Relaxed structures: Ru(0001) on CaF2(110) (fluorite structure)

The metal film is strained to fit the substrate, and the learned potential PET-MAD placed it. DFT then relaxed the substrate's upper half and the film's two nearest planes, with the rest of the film rigid.

The substrate's slab alone (25 Ca and 50 F atoms), relaxed in r2SCAN+rVV10:
75
Lattice="0 5.4162 0 -19.149 0 0 0 0 27.8066" pbc="T T F"
F -17.234 1.294 5.5
F -13.405 1.294 5.5
F -9.575 1.294 5.5
F -5.745 1.294 5.5
F -1.915 1.294 5.5
F -17.234 4.127 5.501
F -13.404 4.127 5.501
F -9.575 4.127 5.501
F -5.745 4.127 5.501
F -1.915 4.127 5.501
Ca -15.319 0.003 5.657
Ca -11.49 0.003 5.657
Ca -7.66 0.003 5.657
Ca -3.83 0.003 5.657
Ca 0 0.003 5.657
F -15.319 1.362 7.443
F -11.49 1.362 7.443
F -7.66 1.362 7.443
F -3.83 1.362 7.443
F 0 1.362 7.443
Ca -17.234 2.71 7.361
Ca -13.404 2.71 7.361
Ca -9.575 2.71 7.361
Ca -5.745 2.71 7.361
Ca -1.915 2.71 7.361
F -15.319 4.058 7.443
F -11.489 4.058 7.443
F -7.66 4.058 7.443
F -3.83 4.058 7.443
F 0 4.058 7.443
Ca -15.319 0 9.341
Ca -11.489 0 9.341
Ca -7.66 0 9.341
Ca -3.83 0 9.341
Ca 0 0 9.341
F -17.234 1.354 9.341
F -13.404 1.354 9.341
F -9.575 1.354 9.341
F -5.745 1.354 9.341
F -1.915 1.354 9.341
F -17.234 4.062 9.341
F -13.404 4.062 9.341
F -9.575 4.062 9.341
F -5.745 4.062 9.341
F -1.915 4.062 9.341
F -15.319 1.36 11.239
F -11.49 1.36 11.239
F -7.66 1.36 11.239
F -3.83 1.36 11.239
F 0 1.36 11.239
F -15.319 4.056 11.239
F -11.49 4.056 11.239
F -7.66 4.056 11.239
F -3.83 4.056 11.239
F 0 4.056 11.239
Ca -17.234 2.708 11.321
Ca -13.405 2.708 11.321
Ca -9.575 2.708 11.321
Ca -5.745 2.708 11.321
Ca -1.915 2.708 11.321
Ca -15.319 0.001 13.025
Ca -11.49 0.001 13.025
Ca -7.66 0.001 13.025
Ca -3.83 0.001 13.025
Ca 0 0.001 13.025
F -17.234 1.293 13.18
F -13.404 1.293 13.18
F -9.575 1.293 13.18
F -5.745 1.293 13.18
F -1.915 1.293 13.18
F -17.234 4.126 13.18
F -13.405 4.126 13.18
F -9.575 4.126 13.18
F -5.745 4.126 13.18
F -1.915 4.126 13.18

The strained film alone (64 Ru atoms), relaxed in r2SCAN+rVV10:
64
Lattice="0 5.4162 0 -19.149 0 0 0 0 27.8066" pbc="T T F"
Ru -18.275 0.341 15.552
Ru -13.488 0.341 15.552
Ru -8.701 0.341 15.552
Ru -3.914 0.341 15.552
Ru -15.882 1.695 15.552
Ru -11.095 1.695 15.552
Ru -6.307 1.695 15.552
Ru -1.52 1.695 15.552
Ru -18.275 3.049 15.552
Ru -13.488 3.049 15.552
Ru -8.701 3.049 15.552
Ru -3.914 3.049 15.552
Ru -15.882 4.403 15.552
Ru -11.095 4.403 15.552
Ru -6.307 4.403 15.552
Ru -1.52 4.403 15.552
Ru -16.69 0.341 17.581
Ru -11.903 0.341 17.581
Ru -7.115 0.341 17.581
Ru -2.328 0.341 17.581
Ru -19.084 1.695 17.581
Ru -14.296 1.695 17.581
Ru -9.509 1.695 17.581
Ru -4.722 1.695 17.581
Ru -16.69 3.049 17.581
Ru -11.903 3.049 17.581
Ru -7.115 3.049 17.581
Ru -2.328 3.049 17.581
Ru -19.084 4.403 17.581
Ru -14.296 4.403 17.581
Ru -9.509 4.403 17.581
Ru -4.722 4.403 17.581
Ru -18.276 0.343 19.685
Ru -13.489 0.343 19.685
Ru -8.702 0.343 19.685
Ru -3.915 0.343 19.685
Ru -15.883 1.697 19.685
Ru -11.095 1.697 19.685
Ru -6.308 1.697 19.685
Ru -1.521 1.697 19.685
Ru -18.276 3.051 19.685
Ru -13.489 3.051 19.685
Ru -8.702 3.051 19.685
Ru -3.915 3.051 19.685
Ru -15.883 4.405 19.685
Ru -11.095 4.405 19.685
Ru -6.308 4.405 19.685
Ru -1.521 4.405 19.685
Ru -16.68 0.343 21.813
Ru -11.893 0.343 21.813
Ru -7.106 0.343 21.813
Ru -2.319 0.343 21.813
Ru -19.074 1.697 21.813
Ru -14.287 1.697 21.813
Ru -9.5 1.697 21.813
Ru -4.712 1.697 21.813
Ru -16.68 3.051 21.813
Ru -11.893 3.051 21.813
Ru -7.106 3.051 21.813
Ru -2.319 3.051 21.813
Ru -19.074 4.405 21.813
Ru -14.287 4.405 21.813
Ru -9.5 4.405 21.813
Ru -4.712 4.405 21.813
